Relaxed point defects in In3AlO6 (R-3)

Each is one defect in a periodic cell, named by the atoms that it adds and removes. Nearby atoms may have rearranged, and its site needn't be the most stable one. Unless it was free, the lattice is the bulk crystal's, which may come from another functional.

One interstitial K atom (Al8In24KO48, charge +1), loosely relaxed in r2SCAN:
81
Lattice="0 0 -10.4599 -8.8503 5.1097 -3.4867 8.8503 5.1097 -3.4867" pbc="T T T"
O 0.634 8.771 -16.345
In -1.635 8.469 -15.426
O 2.976 7.906 -14.538
K 0.631 8.075 -14.048
O -5.05 4.071 -13.214
O 3.707 4.076 -13.233
O -1.215 9.033 -13.223
O 0.553 3.67 -12.803
O -1.482 5.338 -12.8
O 7.338 5.276 -12.791
In -3.589 5.639 -12.647
In 5.21 5.632 -12.632
O 0.962 6.231 -12.641
In 2.504 7.98 -12.372
Al -4.388 2.576 -12.168
In -1.346 3.379 -11.78
In 2.174 4.733 -11.778
In -6.549 4.815 -11.8
O -5.324 6.506 -11.656
In -0.858 7.116 -11.71
O -2.936 7.462 -11.611
O 3.574 6.416 -11.504
O 0.645 8.682 -11.259
O 2.734 2.695 -11.189
O -3.383 3.928 -11.195
O 5.272 3.876 -11.214
O -0.955 3.757 -9.731
O 1.642 4.892 -9.743
O -7.126 4.979 -9.687
O -0.674 6.607 -9.717
O 0.936 1.148 -9.255
O -3.869 6.264 -9.304
O 2.925 7.871 -9.325
O 5.035 6.273 -9.221
In 0.796 8.184 -9.162
In 2.228 2.869 -9.13
In -3.019 4.285 -9.144
In 5.714 4.281 -9.119
Al -0.001 5.074 -8.744
In -0.792 2.013 -8.281
In 3.069 5.942 -8.348
In -5.779 5.985 -8.289
In -2.269 7.333 -8.336
O -2.891 2.341 -8.136
O 3.825 3.966 -8.132
O -0.93 8.988 -8.131
O -4.863 4.01 -8.008
O 0.985 6.411 -7.818
O 0.657 3.592 -7.699
O -1.637 5.292 -7.716
O 7.242 5.31 -7.625
Al 4.416 2.567 -6.966
Al 0.025 10.186 -6.968
Al -4.312 2.544 -6.892
O 3.432 6.379 -6.256
O -2.915 7.444 -6.317
O -0.647 1.524 -6.221
O -5.447 6.318 -6.237
O 2.916 2.792 -5.796
O 5.337 3.764 -5.803
In 1.355 6.755 -5.849
O -3.476 3.716 -5.713
In -2.218 5.39 -5.68
In 0.811 3.063 -5.648
In 6.681 5.425 -5.603
Al -0.029 0.064 -5.169
In -5.245 4.593 -4.809
In 3.605 4.63 -4.819
O -0.67 6.491 -4.766
In -2.205 2.216 -4.736
O -0.91 3.9 -4.66
O -7.354 4.88 -4.677
O 1.478 4.978 -4.671
O 0.976 1.337 -4.199
O 5.094 6.144 -4.212
O -3.784 6.161 -4.236
Al -0.011 5.057 -3.487
O -2.769 2.373 -2.71
In 1.332 1.695 -2.156
Al 4.333 2.533 -1.763
O -0.567 1.379 -1.125
